Relaxed structures from a DFT study of Sb on Mo's site at the 1/2⟨111⟩ screw dislocation in Mo (Im-3m)

They can include metastable forms and reference structures, such as a clean host or a free molecule. Learned potentials proposed many of the starting structures, and made any amorphous part.

The defect in the dipole's cell (Mo692Sb), relaxed in PBEsol with the first 510 atoms held:
693
Lattice="26.8772 -24.396 1.3538 26.8772 24.396 -1.3538 0 0 8.1315" pbc="T T T"
Mo 27.551 21.079 -1.038
Mo 14.741 12.197 -0.55
Mo 18.612 9.994 -0.378
Mo 18.611 14.401 -0.379
Mo 33.944 14.419 -0.445
Mo 18.619 5.584 -0.28
Mo 22.465 7.778 -0.258
Mo 26.304 9.98 -0.275
Mo 22.466 12.197 -0.3
Mo 30.128 12.197 -0.337
Mo 26.304 14.414 -0.275
Mo 22.464 16.616 -0.258
Mo 30.125 16.645 -0.294
Mo 26.291 5.543 -0.197
Mo 26.291 18.851 -0.195
Mo 30.104 21.093 -0.162
Mo 18.591 1.157 -0.052
Mo 9.552 3.385 -0.087
Mo 22.445 3.35 -0.132
Mo 26.25 1.105 -0.048
Mo 26.25 23.29 -0.046
Mo 9.573 7.785 0.066
Mo 18.54 -3.298 0.217
Mo 14.756 -1.093 0.219
Mo 46.767 -3.369 0.291
Mo 13.46 5.582 0.335
Mo 13.452 9.99 0.295
Mo 36.489 14.414 0.348
Mo 4.481 -1.073 0.375
Mo 50.574 -1.123 0.409
Mo 14.707 -5.544 0.492
Mo 8.275 1.167 0.533
Mo 17.328 7.789 0.514
Mo 17.321 12.197 0.467
Mo 32.671 16.646 0.538
Mo 37.745 -9.991 0.606
Mo 4.43 3.369 0.609
Mo 21.183 9.991 0.593
Mo 28.854 9.975 0.601
Mo 25.027 12.197 0.622
Mo 21.183 14.403 0.593
Mo 28.854 14.42 0.602
Mo 10.887 -7.77 0.749
Mo 13.476 1.164 0.683
Mo 17.332 3.379 0.684
Mo 21.181 5.573 0.682
Mo 25.023 7.767 0.661
Mo 25.022 16.627 0.661
Mo 21.18 18.821 0.681
Mo 28.843 18.864 0.685
Mo 41.624 -7.786 0.834
Mo 10.882 -3.336 0.824
Mo 24.998 3.333 0.777
Mo 8.274 5.585 0.841
Mo 24.997 21.062 0.779
Mo 24.946 -1.106 0.948
Mo 21.143 1.14 0.86
Mo 7.066 -5.528 0.996
Mo 28.752 -3.35 1.032
Mo 17.288 -1.068 1.019
Mo 24.905 -18.852 1.096
Mo 45.495 -5.585 1.072
Mo 24.905 -5.544 1.097
Mo 21.092 -3.304 1.065
Mo 12.16 3.405 1.129
Mo 12.16 7.783 1.13
Mo 32.578 -18.811 1.182
Mo 21.071 -16.646 1.194
Mo 28.732 -16.617 1.158
Mo 24.893 -14.415 1.175
Mo 21.069 -12.198 1.237
Mo 28.731 -12.198 1.2
Mo 24.893 -9.98 1.175
Mo 21.071 -7.75 1.196
Mo 28.732 -7.779 1.159
Mo 49.321 -3.351 1.222
Mo 7.031 -1.067 1.238
Mo 32.585 -14.402 1.279
Mo 17.252 -9.977 1.346
Mo 32.585 -9.994 1.279
Mo 17.254 -5.528 1.26
Mo 16.033 9.992 1.327
Mo 16.033 14.403 1.326
Mo 35.217 16.638 1.335
Mo 36.455 -12.198 1.45
Mo 36.449 -7.785 1.418
Mo 13.438 -3.337 1.432
Mo 3.176 1.141 1.397
Mo 49.269 1.088 1.41
Mo 16.046 5.584 1.418
Mo 31.4 14.422 1.449
Mo 13.433 -7.771 1.506
Mo 19.9 7.787 1.502
Mo 23.747 9.985 1.53
Mo 19.897 12.197 1.456
Mo 27.58 12.197 1.513
Mo 23.747 14.409 1.53
Mo 19.899 16.607 1.502
Mo 31.394 18.871 1.538
Mo 40.328 -9.991 1.648
Mo 10.846 1.166 1.581
Mo 6.988 3.379 1.576
Mo 19.891 3.368 1.649
Mo 23.737 5.558 1.61
Mo 27.576 7.757 1.552
Mo 27.576 16.637 1.553
Mo 23.736 18.836 1.611
Mo 16.045 1.166 1.726
Mo 27.551 21.079 1.672
Mo 27.5 -23.273 1.845
Mo 9.613 -5.544 1.763
Mo 27.5 -1.123 1.845
Mo 23.697 1.122 1.766
Mo 23.645 -21.079 1.938
Mo 44.204 -7.79 1.866
Mo 23.645 -3.317 1.94
Mo 19.838 -1.074 1.882
Mo 10.861 5.582 1.923
Mo 27.46 -18.837 2
Mo 27.46 -5.559 2.001
Mo 5.78 -3.297 2.04
Mo 9.564 -1.092 2.039
Mo 23.621 -16.638 2.058
Mo 31.297 -16.608 2.109
Mo 27.449 -14.409 2.081
Mo 23.616 -12.198 2.098
Mo 27.449 -9.986 2.081
Mo 23.62 -7.758 2.059
Mo 31.297 -7.788 2.109
Mo 19.802 -5.525 2.075
Mo 15.989 -3.308 2.129
Mo 19.796 -14.423 2.162
Mo 31.3 -12.198 2.155
Mo 19.796 -9.974 2.163
Mo 1.927 -1.089 2.201
Mo 48.02 -1.142 2.214
Mo 14.747 7.785 2.193
Mo 14.741 12.197 2.161
Mo 35.164 -14.403 2.285
Mo 35.163 -9.993 2.284
Mo 15.98 -7.759 2.277
Mo 51.823 1.105 2.303
Mo 5.729 1.157 2.31
Mo 14.768 3.384 2.347
Mo 18.612 9.994 2.332
Mo 18.611 14.401 2.332
Mo 33.944 14.419 2.266
Mo 18.619 5.584 2.431
Mo 26.304 9.98 2.436
Mo 22.466 12.197 2.411
Mo 30.128 12.197 2.373
Mo 26.304 14.414 2.436
Mo 30.125 16.645 2.417
Mo 39.037 -12.198 2.483
Mo 12.16 -9.986 2.483
Mo 39.036 -7.784 2.481
Mo 12.16 -5.555 2.483
Mo 12.159 -1.109 2.486
Mo 26.291 5.543 2.514
Mo 22.465 7.778 2.452
Mo 22.464 16.616 2.452
Mo 26.291 18.851 2.515
Mo 30.104 21.093 2.549
Mo 9.552 3.385 2.624
Mo 22.445 3.35 2.579
Mo 26.25 1.105 2.663
Mo 18.591 1.157 2.659
Mo 26.25 23.29 2.665
Mo 26.199 -21.062 2.832
Mo 8.331 -3.307 2.838
Mo 26.198 -3.333 2.834
Mo 22.392 -1.089 2.766
Mo 9.573 7.785 2.777
Mo 22.353 -18.865 2.926
Mo 30.016 -18.822 2.929
Mo 26.174 -16.628 2.949
Mo 26.174 -7.768 2.95
Mo 30.016 -5.574 2.929
Mo 22.352 -5.531 2.928
Mo 18.54 -3.298 2.928
Mo 14.756 -1.093 2.93
Mo 22.342 -14.42 3.009
Mo 30.013 -14.404 3.018
Mo 26.17 -12.198 2.989
Mo 22.342 -9.975 3.01
Mo 30.013 -9.992 3.018
Mo 46.767 -3.369 3.001
Mo 13.46 5.582 3.046
Mo 13.452 9.99 3.005
Mo 33.869 -16.606 3.099
Mo 18.525 -12.198 3.116
Mo 33.875 -12.198 3.144
Mo 18.525 -7.75 3.074
Mo 33.869 -7.79 3.097
Mo 4.481 -1.073 3.086
Mo 50.574 -1.123 3.12
Mo 36.489 14.414 3.059
Mo 14.707 -5.544 3.203
Mo 8.275 1.167 3.243
Mo 17.328 7.789 3.224
Mo 17.321 12.197 3.178
Mo 32.671 16.646 3.249
Mo 37.745 -14.406 3.317
Mo 14.708 -9.982 3.263
Mo 37.745 -9.991 3.316
Mo 4.43 3.369 3.32
Mo 21.183 9.991 3.303
Mo 28.854 9.975 3.312
Mo 25.027 12.197 3.332
Mo 21.183 14.403 3.303
Mo 28.854 14.42 3.313
Mo 13.476 1.164 3.394
Mo 17.332 3.379 3.394
Mo 21.181 5.573 3.393
Mo 25.023 7.767 3.371
Mo 25.022 16.627 3.372
Mo 21.18 18.821 3.392
Mo 28.844 18.864 3.396
Mo 10.887 -7.77 3.459
Mo 41.624 -7.786 3.545
Mo 10.882 -3.336 3.535
Mo 24.998 3.333 3.488
Mo 24.997 21.062 3.489
Mo 21.143 1.14 3.571
Mo 8.274 5.585 3.552
Mo 28.753 -21.045 3.743
Mo 7.066 -5.528 3.707
Mo 28.752 -3.35 3.743
Mo 17.288 -1.068 3.73
Mo 24.946 -1.106 3.658
Mo 24.905 -18.852 3.806
Mo 45.495 -5.585 3.782
Mo 24.905 -5.544 3.808
Mo 21.092 -3.304 3.775
Mo 12.16 3.405 3.839
Mo 12.16 7.783 3.84
Mo 32.578 -18.811 3.893
Mo 21.071 -16.646 3.905
Mo 28.732 -16.617 3.869
Mo 24.893 -14.415 3.885
Mo 21.069 -12.198 3.948
Mo 28.731 -12.198 3.911
Mo 24.893 -9.98 3.886
Mo 21.071 -7.75 3.906
Mo 28.732 -7.779 3.869
Mo 49.321 -3.351 3.932
Mo 7.031 -1.067 3.949
Mo 32.585 -14.402 3.989
Mo 32.585 -9.994 3.989
Mo 17.254 -5.528 3.97
Mo 16.033 9.992 4.037
Mo 16.033 14.403 4.036
Mo 35.217 16.638 4.045
Mo 17.253 -9.977 4.056
Mo 36.449 -7.785 4.129
Mo 13.438 -3.337 4.143
Mo 3.176 1.141 4.108
Mo 49.269 1.088 4.12
Mo 16.046 5.584 4.129
Mo 36.455 -12.198 4.161
Mo 13.433 -7.771 4.217
Mo 19.9 7.787 4.213
Mo 23.747 9.985 4.24
Mo 19.897 12.197 4.166
Mo 27.58 12.197 4.223
Mo 23.747 14.409 4.24
Mo 31.4 14.422 4.159
Mo 19.899 16.607 4.212
Mo 31.394 18.871 4.248
Mo 10.846 1.166 4.292
Mo 6.988 3.379 4.286
Mo 23.737 5.558 4.321
Mo 27.576 7.757 4.262
Mo 27.576 16.637 4.264
Mo 23.736 18.836 4.321
Mo 40.328 -9.991 4.359
Mo 16.045 1.166 4.437
Mo 19.891 3.368 4.359
Mo 27.551 21.079 4.383
Mo 9.613 -5.544 4.473
Mo 23.697 1.122 4.476
Mo 27.5 -23.273 4.556
Mo 23.645 -21.079 4.649
Mo 44.204 -7.79 4.576
Mo 19.838 -1.074 4.593
Mo 27.5 -1.123 4.556
Mo 10.861 5.582 4.634
Mo 27.46 -18.837 4.71
Mo 27.46 -5.559 4.711
Mo 23.645 -3.317 4.651
Mo 9.564 -1.092 4.749
Mo 23.621 -16.638 4.768
Mo 31.297 -16.608 4.82
Mo 27.449 -14.409 4.792
Mo 23.616 -12.198 4.809
Mo 27.449 -9.986 4.792
Mo 23.62 -7.758 4.77
Mo 31.297 -7.788 4.819
Mo 19.802 -5.525 4.785
Mo 5.78 -3.298 4.751
Mo 15.989 -3.308 4.839
Mo 19.796 -14.423 4.873
Mo 31.3 -12.198 4.865
Mo 19.796 -9.974 4.874
Mo 1.927 -1.089 4.911
Mo 48.02 -1.142 4.924
Mo 14.747 7.785 4.903
Mo 14.741 12.197 4.871
Mo 35.164 -14.403 4.996
Mo 35.163 -9.993 4.995
Mo 15.98 -7.759 4.987
Mo 51.823 1.105 5.013
Mo 5.729 1.157 5.021
Mo 18.612 9.994 5.043
Mo 18.611 14.401 5.042
Mo 33.944 14.419 4.976
Mo 14.768 3.384 5.058
Mo 18.619 5.584 5.141
Mo 26.304 9.98 5.146
Mo 22.466 12.197 5.121
Mo 30.128 12.197 5.084
Mo 26.304 14.414 5.146
Mo 30.125 16.645 5.127
Mo 39.037 -12.198 5.193
Mo 12.16 -9.986 5.193
Mo 39.036 -7.784 5.192
Mo 12.16 -5.555 5.193
Mo 12.159 -1.109 5.196
Mo 26.291 5.543 5.224
Mo 22.465 7.778 5.163
Mo 22.464 16.616 5.163
Mo 26.291 18.851 5.226
Mo 9.552 3.385 5.334
Mo 22.445 3.35 5.289
Mo 30.104 21.093 5.259
Mo 26.25 1.105 5.373
Mo 18.591 1.157 5.369
Mo 26.25 23.29 5.375
Mo 26.199 -21.062 5.543
Mo 8.331 -3.307 5.549
Mo 26.198 -3.333 5.544
Mo 22.392 -1.089 5.476
Mo 9.573 7.785 5.487
Mo 22.353 -18.865 5.636
Mo 30.016 -18.822 5.64
Mo 30.016 -5.574 5.639
Mo 22.352 -5.531 5.639
Mo 18.54 -3.298 5.638
Mo 14.756 -1.093 5.64
Mo 26.174 -16.628 5.66
Mo 22.342 -14.42 5.719
Mo 30.013 -14.404 5.729
Mo 26.17 -12.198 5.7
Mo 22.342 -9.975 5.72
Mo 30.013 -9.992 5.729
Mo 26.174 -7.768 5.661
Mo 46.767 -3.369 5.712
Mo 13.452 9.99 5.716
Mo 33.869 -16.606 5.809
Mo 18.525 -12.198 5.827
Mo 18.525 -7.75 5.785
Mo 33.869 -7.79 5.808
Mo 4.481 -1.073 5.796
Mo 50.574 -1.123 5.83
Mo 13.46 5.582 5.756
Mo 36.489 14.414 5.769
Mo 33.875 -12.198 5.854
Mo 14.707 -5.544 5.913
Mo 17.328 7.789 5.935
Mo 17.321 12.197 5.888
Mo 37.745 -14.406 6.027
Mo 14.708 -9.982 5.973
Mo 37.745 -9.991 6.027
Mo 8.275 1.167 5.954
Mo 4.43 3.369 6.03
Mo 21.183 9.991 6.014
Mo 28.854 9.975 6.022
Mo 25.027 12.197 6.043
Mo 21.183 14.403 6.014
Mo 28.854 14.42 6.024
Mo 32.671 16.646 5.96
Mo 13.476 1.164 6.105
Mo 17.332 3.379 6.105
Mo 21.181 5.573 6.103
Mo 25.023 7.767 6.082
Mo 25.022 16.627 6.083
Mo 21.18 18.821 6.103
Mo 28.844 18.864 6.107
Mo 10.887 -7.77 6.17
Mo 10.882 -3.336 6.245
Mo 24.998 3.333 6.198
Mo 24.997 21.062 6.2
Mo 41.624 -7.786 6.255
Mo 21.143 1.14 6.281
Mo 8.274 5.585 6.262
Mo 7.066 -5.528 6.417
Mo 17.288 -1.068 6.44
Mo 24.946 -1.106 6.369
Mo 28.753 -21.045 6.454
Mo 24.905 -18.852 6.517
Mo 45.495 -5.585 6.493
Mo 24.905 -5.544 6.518
Mo 28.752 -3.35 6.453
Mo 21.092 -3.304 6.486
Mo 32.578 -18.811 6.603
Mo 21.071 -16.646 6.615
Mo 28.732 -16.617 6.579
Mo 24.893 -14.415 6.596
Mo 28.731 -12.198 6.621
Mo 24.893 -9.98 6.596
Mo 21.071 -7.75 6.617
Mo 28.732 -7.779 6.58
Mo 49.321 -3.351 6.643
Mo 12.16 3.405 6.55
Mo 12.16 7.783 6.551
Mo 32.585 -14.402 6.7
Mo 21.069 -12.198 6.658
Mo 32.585 -9.994 6.7
Mo 17.254 -5.528 6.681
Mo 7.031 -1.067 6.659
Mo 16.033 9.992 6.748
Mo 16.033 14.403 6.747
Mo 17.253 -9.977 6.767
Mo 36.449 -7.785 6.839
Mo 3.176 1.141 6.819
Mo 49.269 1.088 6.83
Mo 16.046 5.584 6.839
Mo 35.217 16.638 6.756
Mo 36.455 -12.198 6.871
Mo 13.433 -7.771 6.927
Mo 13.438 -3.337 6.854
Mo 19.9 7.787 6.924
Mo 19.897 12.197 6.877
Mo 27.58 12.197 6.934
Mo 31.4 14.422 6.87
Mo 19.899 16.607 6.923
Mo 10.846 1.166 7.003
Mo 6.988 3.379 6.997
Mo 23.737 5.558 7.032
Mo 27.576 7.757 6.973
Mo 23.747 9.985 6.951
Mo 23.747 14.409 6.951
Mo 27.576 16.637 6.974
Mo 23.736 18.836 7.032
Mo 31.394 18.871 6.959
Mo 40.328 -9.991 7.069
Mo 16.045 1.166 7.148
Mo 19.891 3.368 7.07
Mo 9.613 -5.544 7.184
Mo 23.697 1.122 7.187
Mo 27.5 -23.273 7.266
Mo 44.204 -7.79 7.287
Mo 19.838 -1.074 7.304
Mo 27.5 -1.123 7.266
Mo 10.861 5.582 7.345
Mo 23.645 -21.079 7.359
Mo 27.46 -18.837 7.421
Mo 27.46 -5.559 7.421
Mo 23.645 -3.317 7.361
Mo 23.621 -16.638 7.479
Mo 31.297 -16.608 7.53
Mo 27.449 -14.409 7.502
Mo 23.616 -12.198 7.519
Mo 27.449 -9.986 7.502
Mo 23.62 -7.758 7.48
Mo 31.297 -7.788 7.529
Mo 19.802 -5.525 7.496
Mo 5.78 -3.297 7.462
Mo 15.989 -3.308 7.55
Mo 9.564 -1.092 7.46
Mo 19.796 -14.423 7.583
Mo 31.3 -12.198 7.575
Mo 19.796 -9.974 7.584
Mo 1.927 -1.089 7.622
Mo 48.02 -1.142 7.634
Mo 14.747 7.785 7.614
Mo 35.164 -14.403 7.705
Mo 35.163 -9.993 7.705
Mo 15.98 -7.759 7.698
Mo 51.823 1.105 7.724
Mo 5.729 1.157 7.732
Mo 14.768 3.384 7.769
Mo 39.037 -12.198 7.903
Mo 12.16 -9.986 7.904
Mo 39.036 -7.784 7.902
Mo 12.16 -5.555 7.904
Mo 12.159 -1.109 7.907
Mo 22.392 -1.089 8.187
Mo 26.199 -21.062 8.253
Mo 22.353 -18.865 8.346
Mo 30.016 -5.574 8.349
Mo 22.352 -5.531 8.349
Mo 8.33 -3.307 8.26
Mo 26.198 -3.333 8.254
Mo 30.016 -18.822 8.35
Mo 26.174 -16.628 8.37
Mo 22.342 -14.42 8.429
Mo 30.013 -14.404 8.439
Mo 26.17 -12.198 8.41
Mo 22.342 -9.975 8.43
Mo 30.013 -9.992 8.439
Mo 26.174 -7.768 8.371
Mo 33.869 -16.606 8.519
Mo 18.525 -12.198 8.537
Mo 18.525 -7.75 8.495
Mo 33.869 -7.79 8.518
Mo 33.875 -12.198 8.564
Mo 37.745 -14.406 8.737
Mo 14.708 -9.982 8.684
Mo 28.753 -21.045 9.164
Mo 37.763 12.197 -0.621
Mo 33.947 9.973 -0.44
Mo 30.123 7.752 -0.289
Mo 33.876 1.056 -0.057
Mo 30.094 3.303 -0.148
Mo 44.143 5.527 -0.118
Mo 40.419 3.337 -0.013
Mo 40.309 7.763 0.134
Mo 33.866 -3.378 0.232
Mo 37.709 -1.151 0.23
Mo 40.311 12.196 0.162
Mo 42.924 -1.173 0.344
Mo 36.491 9.977 0.349
Mo 36.445 5.557 0.443
Mo 46.724 1.07 0.515
Mo 32.669 7.751 0.549
Mo 32.672 12.199 0.496
Mo 37.738 -5.578 0.568
Mo 32.624 3.293 0.721
Mo 42.901 3.305 0.736
Mo 28.839 5.532 0.691
Mo 46.687 5.526 0.71
Mo 36.391 1.049 0.842
Mo 28.797 1.087 0.855
Mo 39.095 1.109 0.929
Mo 42.857 7.755 0.903
Mo 41.643 -3.386 0.97
Mo 32.596 -1.163 0.979
Mo 39.026 5.528 1.09
Mo 39.037 9.982 1.121
Mo 32.579 -5.586 1.185
Mo 17.252 -14.42 1.338
Mo 36.43 -3.377 1.27
Mo 45.471 -1.161 1.29
Mo 35.213 7.757 1.346
Mo 35.216 12.197 1.303
Mo 41.648 1.081 1.526
Mo 31.401 9.974 1.452
Mo 35.152 3.296 1.568
Mo 45.437 3.296 1.555
Mo 31.384 5.526 1.555
Mo 40.334 -5.581 1.686
Mo 27.546 3.316 1.677
Mo 31.344 1.07 1.755
Mo 41.592 5.543 1.81
Mo 35.139 -1.165 1.924
Mo 41.583 9.977 1.899
Mo 31.306 -3.371 1.972
Mo 44.208 -3.381 2.025
Mo 40.34 -1.177 1.952
Mo 37.761 7.763 2.1
Mo 37.763 12.196 2.091
Mo 35.152 -5.584 2.199
Mo 37.716 3.319 2.247
Mo 15.98 -12.2 2.305
Mo 44.177 1.064 2.348
Mo 33.944 9.98 2.273
Mo 47.973 3.303 2.41
Mo 33.925 5.527 2.383
Mo 30.124 7.751 2.423
Mo 39.037 -3.397 2.489
Mo 30.093 3.303 2.564
Mo 44.137 5.524 2.589
Mo 33.875 1.051 2.661
Mo 40.343 3.328 2.71
Mo 42.921 -5.586 2.766
Mo 30.05 -1.144 2.764
Mo 40.303 7.754 2.834
Mo 33.865 -3.382 2.945
Mo 37.707 -1.152 2.944
Mo 18.526 -16.646 3.063
Mo 42.921 -1.174 3.052
Mo 36.478 5.545 3.138
Mo 36.489 9.977 3.057
Mo 46.724 1.069 3.227
Mo 32.674 12.196 3.207
Mo 37.738 -5.578 3.279
Mo 32.674 7.751 3.258
Mo 32.646 3.293 3.43
Mo 42.88 3.303 3.443
Mo 28.838 5.534 3.4
Mo 46.687 5.527 3.421
Mo 36.416 1.065 3.527
Mo 28.796 1.085 3.565
Mo 39.107 1.086 3.623
Mo 42.855 7.757 3.615
Mo 41.641 -3.387 3.68
Mo 32.601 -1.161 3.689
Mo 39.048 5.551 3.799
Mo 39.038 9.979 3.833
Mo 32.58 -5.585 3.895
Mo 17.254 -14.42 4.047
Mo 36.427 -3.379 3.981
Mo 45.471 -1.161 4
Mo 35.217 12.199 4.016
Mo 35.223 7.747 4.06
Mo 13.433 -12.198 4.225
Mo 41.665 1.075 4.23
Mo 31.399 9.974 4.164
Mo 35.186 3.299 4.251
Mo 45.431 3.295 4.261
Mo 31.389 5.523 4.266
Mo 40.335 -5.582 4.397
Mo 27.548 3.316 4.389
Mo 31.346 1.071 4.468
Mo 41.603 5.544 4.512
Mo 35.145 -1.162 4.644
Mo 41.585 9.982 4.606
Mo 31.305 -3.371 4.683
Mo 44.208 -3.381 4.735
Mo 40.35 -1.181 4.671
Mo 37.792 3.328 4.838
Mo 37.767 7.769 4.806
Mo 37.764 12.196 4.8
Mo 35.153 -5.584 4.911
Mo 15.98 -12.2 5.016
Mo 33.947 9.975 4.981
Mo 44.181 1.063 5.059
Mo 47.975 3.303 5.122
Mo 33.936 5.529 5.086
Mo 30.124 7.751 5.132
Mo 39.034 -3.392 5.198
Mo 30.088 3.303 5.27
Mo 44.143 5.528 5.3
Mo 33.894 1.059 5.363
Mo 40.385 3.326 5.384
Mo 42.921 -5.585 5.476
Mo 30.049 -1.144 5.473
Mo 37.704 -1.141 5.647
Mo 40.312 7.763 5.551
Mo 40.312 12.197 5.583
Mo 33.865 -3.38 5.653
Mo 18.527 -16.645 5.772
Mo 42.928 -1.174 5.765
Mo 36.497 5.532 5.841
Mo 36.491 9.978 5.77
Mo 46.723 1.071 5.936
Mo 32.673 12.197 5.918
Mo 37.738 -5.578 5.99
Mo 32.67 7.75 5.969
Mo 32.629 3.295 6.139
Mo 42.904 3.303 6.15
Mo 28.838 5.532 6.112
Mo 46.686 5.525 6.13
Mo 36.438 1.095 6.225
Mo 28.797 1.087 6.277
Mo 39.133 1.084 6.316
Mo 42.859 7.757 6.325
Mo 41.642 -3.384 6.391
Mo 32.598 -1.161 6.4
Mo 39.074 5.564 6.495
Mo 39.037 9.981 6.543
Mo 32.58 -5.585 6.606
Mo 36.43 -3.375 6.692
Mo 45.472 -1.161 6.711
Mo 35.217 12.196 6.725
Mo 17.252 -14.42 6.759
Mo 35.217 7.757 6.763
Mo 41.669 1.081 6.947
Mo 31.401 9.974 6.873
Mo 35.12 3.315 6.959
Mo 45.431 3.296 6.974
Mo 31.384 5.525 6.973
Mo 40.334 -5.581 7.106
Mo 27.544 3.316 7.098
Mo 31.345 1.069 7.174
Mo 41.61 5.544 7.224
Mo 35.14 -1.166 7.344
Mo 41.582 9.975 7.318
Mo 31.305 -3.371 7.393
Mo 44.21 -3.382 7.447
Mo 40.347 -1.182 7.377
Mo 37.764 7.768 7.519
Mo 35.153 -5.584 7.621
Sb 37.758 3.261 7.613
Mo 15.981 -12.198 7.726
Mo 44.18 1.062 7.772
Mo 47.978 3.303 7.832
Mo 33.916 5.533 7.8
Mo 39.039 -3.396 7.911
Mo 42.921 -5.586 8.186
Mo 30.048 -1.144 8.184
Mo 18.527 -16.645 8.483
